Relaxed surfaces of Ga3Mo6N4 (P-6m2)

Miller indices refer to the conventional cell with roughly a = 2.9 Å, c = 22.3 Å. A slab's termination, or an adsorbate's site, needn't be the most stable one. Unless it was free, the lattice is the bulk crystal's, which may come from another functional.

A (0001) slab (3 Ga, 6 Mo and 4 N atoms), relaxed in r2SCAN:
13
Lattice="2.8576 0 0 -1.4288 2.4747 0 0 0 34.5643" pbc="T T F"
Ga 1.429 0.825 7.194
Mo 0 0 9.442
N 0 1.65 10.877
Mo 0 0 12.266
N 0 1.65 13.658
Mo 0 0 15.084
Ga 1.429 0.825 17.282
Mo 0 0 19.48
N 0 1.65 20.907
Mo 0 0 22.298
N 0 1.65 23.688
Mo 0 0 25.122
Ga 1.429 0.825 27.37

A (0001) slab with CO added as an adsorbate (1 C, 12 Ga, 24 Mo, 16 N and 1 O atoms), relaxed in r2SCAN with the first 44 atoms held:
54
Lattice="5.7151 0 0 -2.8576 4.9495 0 0 0 34.5643" pbc="T T F"
Ga 1.429 0.825 5.944
Ga 4.286 0.825 5.944
Ga 0 3.3 5.944
Ga 2.858 3.3 5.944
Mo 0 0 8.192
Mo 2.858 0 8.192
Mo -1.429 2.475 8.192
Mo 1.429 2.475 8.192
N 0 1.65 9.627
N 2.858 1.65 9.627
N -1.429 4.125 9.627
N 1.429 4.125 9.627
Mo 0 0 11.016
Mo 2.858 0 11.016
Mo -1.429 2.475 11.016
Mo 1.429 2.475 11.016
N 0 1.65 12.408
N 2.858 1.65 12.408
N -1.429 4.125 12.408
N 1.429 4.125 12.408
Mo 0 0 13.834
Mo 2.858 0 13.834
Mo -1.429 2.475 13.834
Mo 1.429 2.475 13.834
Ga 1.429 0.825 16.032
Ga 4.286 0.825 16.032
Ga 0 3.3 16.032
Ga 2.858 3.3 16.032
Mo 0 0 18.23
Mo 2.858 0 18.23
Mo -1.429 2.475 18.23
Mo 1.429 2.475 18.23
N 0 1.65 19.657
N 2.858 1.65 19.657
N -1.429 4.125 19.657
N 1.429 4.125 19.657
Mo 0 0 21.048
Mo 2.858 0 21.048
Mo -1.429 2.475 21.048
Mo 1.429 2.475 21.048
N 0 1.65 22.438
N 2.858 1.65 22.438
N -1.429 4.125 22.438
N 1.429 4.125 22.438
Mo 2.858 0 23.831
Mo 0 0.006 23.871
Mo -1.423 2.472 23.871
Mo 1.423 2.472 23.871
Ga 1.486 0.792 26.129
Ga 4.229 0.792 26.129
Ga 2.858 3.3 26.087
Ga 0 3.366 26.129
C 0 1.65 27.629
O 0 1.65 28.799

A (0001) slab with CO added as an adsorbate (1 C, 12 Ga, 24 Mo, 16 N and 1 O atoms), relaxed in r2SCAN with the first 44 atoms held:
54
Lattice="5.7151 0 0 -2.8576 4.9495 0 0 0 34.5643" pbc="T T F"
Ga 1.429 0.825 5.944
Ga 4.286 0.825 5.944
Ga 0 3.3 5.944
Ga 2.858 3.3 5.944
Mo 0 0 8.192
Mo 2.858 0 8.192
Mo -1.429 2.475 8.192
Mo 1.429 2.475 8.192
N 0 1.65 9.627
N 2.858 1.65 9.627
N -1.429 4.125 9.627
N 1.429 4.125 9.627
Mo 0 0 11.016
Mo 2.858 0 11.016
Mo -1.429 2.475 11.016
Mo 1.429 2.475 11.016
N 0 1.65 12.408
N 2.858 1.65 12.408
N -1.429 4.125 12.408
N 1.429 4.125 12.408
Mo 0 0 13.834
Mo 2.858 0 13.834
Mo -1.429 2.475 13.834
Mo 1.429 2.475 13.834
Ga 1.429 0.825 16.032
Ga 4.286 0.825 16.032
Ga 0 3.3 16.032
Ga 2.858 3.3 16.032
Mo 0 0 18.23
Mo 2.858 0 18.23
Mo -1.429 2.475 18.23
Mo 1.429 2.475 18.23
N 0 1.65 19.657
N 2.858 1.65 19.657
N -1.429 4.125 19.657
N 1.429 4.125 19.657
Mo 0 0 21.048
Mo 2.858 0 21.048
Mo -1.429 2.475 21.048
Mo 1.429 2.475 21.048
N 0 1.65 22.438
N 2.858 1.65 22.438
N -1.429 4.125 22.438
N 1.429 4.125 22.438
Mo 1.441 2.467 23.83
Mo 2.848 0.001 23.865
Mo 5.706 0.005 23.889
Mo 4.281 2.483 23.865
Ga 0.111 3.236 26.049
Ga 4.285 0.826 26.083
Ga 1.436 0.857 26.135
Ga 2.832 3.277 26.135
C -1.951 4.425 27.687
O -1.921 4.408 28.853

A (0001) slab with CO added as an adsorbate (1 C, 12 Ga, 24 Mo, 16 N and 1 O atoms), relaxed in r2SCAN with the first 44 atoms held:
54
Lattice="5.7151 0 0 -2.8576 4.9495 0 0 0 34.5643" pbc="T T F"
Ga 1.429 0.825 5.944
Ga 4.286 0.825 5.944
Ga 0 3.3 5.944
Ga 2.858 3.3 5.944
Mo 0 0 8.192
Mo 2.858 0 8.192
Mo -1.429 2.475 8.192
Mo 1.429 2.475 8.192
N 0 1.65 9.627
N 2.858 1.65 9.627
N -1.429 4.125 9.627
N 1.429 4.125 9.627
Mo 0 0 11.016
Mo 2.858 0 11.016
Mo -1.429 2.475 11.016
Mo 1.429 2.475 11.016
N 0 1.65 12.408
N 2.858 1.65 12.408
N -1.429 4.125 12.408
N 1.429 4.125 12.408
Mo 0 0 13.834
Mo 2.858 0 13.834
Mo -1.429 2.475 13.834
Mo 1.429 2.475 13.834
Ga 1.429 0.825 16.032
Ga 4.286 0.825 16.032
Ga 0 3.3 16.032
Ga 2.858 3.3 16.032
Mo 0 0 18.23
Mo 2.858 0 18.23
Mo -1.429 2.475 18.23
Mo 1.429 2.475 18.23
N 0 1.65 19.657
N 2.858 1.65 19.657
N -1.429 4.125 19.657
N 1.429 4.125 19.657
Mo 0 0 21.048
Mo 2.858 0 21.048
Mo -1.429 2.475 21.048
Mo 1.429 2.475 21.048
N 0 1.65 22.438
N 2.858 1.65 22.438
N -1.429 4.125 22.438
N 1.429 4.125 22.438
Mo 4.285 2.474 23.835
Mo 1.429 2.493 23.874
Mo 0.016 4.941 23.874
Mo 2.845 4.942 23.874
Ga 1.429 0.825 26.027
Ga 4.287 0.842 26.113
Ga -0.02 3.288 26.111
Ga 2.873 3.292 26.113
C 1.39 0.802 28.016
O 1.381 0.798 29.155

A (0001) slab (12 Ga, 24 Mo and 16 N atoms), relaxed in r2SCAN with the first 44 atoms held:
52
Lattice="5.7151 0 0 -2.8576 4.9495 0 0 0 34.5643" pbc="T T F"
Ga 1.429 0.825 5.944
Ga 4.286 0.825 5.944
Ga 0 3.3 5.944
Ga 2.858 3.3 5.944
Mo 0 0 8.192
Mo 2.858 0 8.192
Mo -1.429 2.475 8.192
Mo 1.429 2.475 8.192
N 0 1.65 9.627
N 2.858 1.65 9.627
N -1.429 4.125 9.627
N 1.429 4.125 9.627
Mo 0 0 11.016
Mo 2.858 0 11.016
Mo -1.429 2.475 11.016
Mo 1.429 2.475 11.016
N 0 1.65 12.408
N 2.858 1.65 12.408
N -1.429 4.125 12.408
N 1.429 4.125 12.408
Mo 0 0 13.834
Mo 2.858 0 13.834
Mo -1.429 2.475 13.834
Mo 1.429 2.475 13.834
Ga 1.429 0.825 16.032
Ga 4.286 0.825 16.032
Ga 0 3.3 16.032
Ga 2.858 3.3 16.032
Mo 0 0 18.23
Mo 2.858 0 18.23
Mo -1.429 2.475 18.23
Mo 1.429 2.475 18.23
N 0 1.65 19.657
N 2.858 1.65 19.657
N -1.429 4.125 19.657
N 1.429 4.125 19.657
Mo 0 0 21.048
Mo 2.858 0 21.048
Mo -1.429 2.475 21.048
Mo 1.429 2.475 21.048
N 0 1.65 22.438
N 2.858 1.65 22.438
N -1.429 4.125 22.438
N 1.429 4.125 22.438
Mo 5.714 0.001 23.872
Mo -1.429 2.478 23.874
Mo 1.429 2.474 23.861
Mo -0.003 4.948 23.874
Ga 1.424 0.837 26.118
Ga 4.281 0.828 26.121
Ga 0.015 3.291 26.118
Ga 2.844 3.298 26.118

A (0001) slab (12 Ga, 24 Mo and 16 N atoms), relaxed in HSE06+D4 with the first 44 atoms held:
52
Lattice="5.7151 0 0 -2.8576 4.9495 0 0 0 34.5643" pbc="T T F"
Ga 1.429 0.825 5.944
Ga 4.286 0.825 5.944
Ga 0 3.3 5.944
Ga 2.858 3.3 5.944
Mo 0 0 8.192
Mo 2.858 0 8.192
Mo -1.429 2.475 8.192
Mo 1.429 2.475 8.192
N 0 1.65 9.627
N 2.858 1.65 9.627
N -1.429 4.125 9.627
N 1.429 4.125 9.627
Mo 0 0 11.016
Mo 2.858 0 11.016
Mo -1.429 2.475 11.016
Mo 1.429 2.475 11.016
N 0 1.65 12.408
N 2.858 1.65 12.408
N -1.429 4.125 12.408
N 1.429 4.125 12.408
Mo 0 0 13.834
Mo 2.858 0 13.834
Mo -1.429 2.475 13.834
Mo 1.429 2.475 13.834
Ga 1.429 0.825 16.032
Ga 4.286 0.825 16.032
Ga 0 3.3 16.032
Ga 2.858 3.3 16.032
Mo 0 0 18.23
Mo 2.858 0 18.23
Mo -1.429 2.475 18.23
Mo 1.429 2.475 18.23
N 0 1.65 19.657
N 2.858 1.65 19.657
N -1.429 4.125 19.657
N 1.429 4.125 19.657
Mo 0 0 21.048
Mo 2.858 0 21.048
Mo -1.429 2.475 21.048
Mo 1.429 2.475 21.048
N 0 1.65 22.438
N 2.858 1.65 22.438
N -1.429 4.125 22.438
N 1.429 4.125 22.438
Mo 0 0 23.805
Mo 2.858 0 23.805
Mo -1.429 2.475 23.805
Mo 1.429 2.475 23.805
Ga 1.429 0.825 26.032
Ga 4.286 0.825 26.032
Ga 0 3.3 26.032
Ga 2.858 3.3 26.032

A (0001) slab with CO added as an adsorbate (1 C, 12 Ga, 24 Mo, 16 N and 1 O atoms), relaxed in HSE06+D4 with the first 44 atoms held:
54
Lattice="5.7151 0 0 -2.8576 4.9495 0 0 0 34.5643" pbc="T T F"
Ga 1.429 0.825 5.944
Ga 4.286 0.825 5.944
Ga 0 3.3 5.944
Ga 2.858 3.3 5.944
Mo 0 0 8.192
Mo 2.858 0 8.192
Mo -1.429 2.475 8.192
Mo 1.429 2.475 8.192
N 0 1.65 9.627
N 2.858 1.65 9.627
N -1.429 4.125 9.627
N 1.429 4.125 9.627
Mo 0 0 11.016
Mo 2.858 0 11.016
Mo -1.429 2.475 11.016
Mo 1.429 2.475 11.016
N 0 1.65 12.408
N 2.858 1.65 12.408
N -1.429 4.125 12.408
N 1.429 4.125 12.408
Mo 0 0 13.834
Mo 2.858 0 13.834
Mo -1.429 2.475 13.834
Mo 1.429 2.475 13.834
Ga 1.429 0.825 16.032
Ga 4.286 0.825 16.032
Ga 0 3.3 16.032
Ga 2.858 3.3 16.032
Mo 0 0 18.23
Mo 2.858 0 18.23
Mo -1.429 2.475 18.23
Mo 1.429 2.475 18.23
N 0 1.65 19.657
N 2.858 1.65 19.657
N -1.429 4.125 19.657
N 1.429 4.125 19.657
Mo 0 0 21.048
Mo 2.858 0 21.048
Mo -1.429 2.475 21.048
Mo 1.429 2.475 21.048
N 0 1.65 22.438
N 2.858 1.65 22.438
N -1.429 4.125 22.438
N 1.429 4.125 22.438
Mo 5.707 0.005 23.819
Mo -1.431 2.488 23.801
Mo 1.447 2.464 23.772
Mo -0.012 4.945 23.801
Ga 4.288 0.824 25.987
Ga 0.1 3.242 25.958
Ga 1.421 0.854 26.051
Ga 2.829 3.292 26.051
C -1.979 4.443 27.609
O -1.943 4.421 28.769

A (0001) slab with CO added as an adsorbate (1 C, 12 Ga, 24 Mo, 16 N and 1 O atoms), relaxed in HSE06+D4 with the first 44 atoms held:
54
Lattice="5.7151 0 0 -2.8576 4.9495 0 0 0 34.5643" pbc="T T F"
Ga 1.429 0.825 5.944
Ga 4.286 0.825 5.944
Ga 0 3.3 5.944
Ga 2.858 3.3 5.944
Mo 0 0 8.192
Mo 2.858 0 8.192
Mo -1.429 2.475 8.192
Mo 1.429 2.475 8.192
N 0 1.65 9.627
N 2.858 1.65 9.627
N -1.429 4.125 9.627
N 1.429 4.125 9.627
Mo 0 0 11.016
Mo 2.858 0 11.016
Mo -1.429 2.475 11.016
Mo 1.429 2.475 11.016
N 0 1.65 12.408
N 2.858 1.65 12.408
N -1.429 4.125 12.408
N 1.429 4.125 12.408
Mo 0 0 13.834
Mo 2.858 0 13.834
Mo -1.429 2.475 13.834
Mo 1.429 2.475 13.834
Ga 1.429 0.825 16.032
Ga 4.286 0.825 16.032
Ga 0 3.3 16.032
Ga 2.858 3.3 16.032
Mo 0 0 18.23
Mo 2.858 0 18.23
Mo -1.429 2.475 18.23
Mo 1.429 2.475 18.23
N 0 1.65 19.657
N 2.858 1.65 19.657
N -1.429 4.125 19.657
N 1.429 4.125 19.657
Mo 0 0 21.048
Mo 2.858 0 21.048
Mo -1.429 2.475 21.048
Mo 1.429 2.475 21.048
N 0 1.65 22.438
N 2.858 1.65 22.438
N -1.429 4.125 22.438
N 1.429 4.125 22.438
Mo 0 0.013 23.805
Mo 2.858 0 23.771
Mo -1.417 2.468 23.805
Mo 1.417 2.468 23.805
Ga 2.858 3.3 26.022
Ga 1.482 0.794 26.061
Ga 4.233 0.794 26.061
Ga 0 3.362 26.061
C 0 1.65 27.568
O 0 1.65 28.729
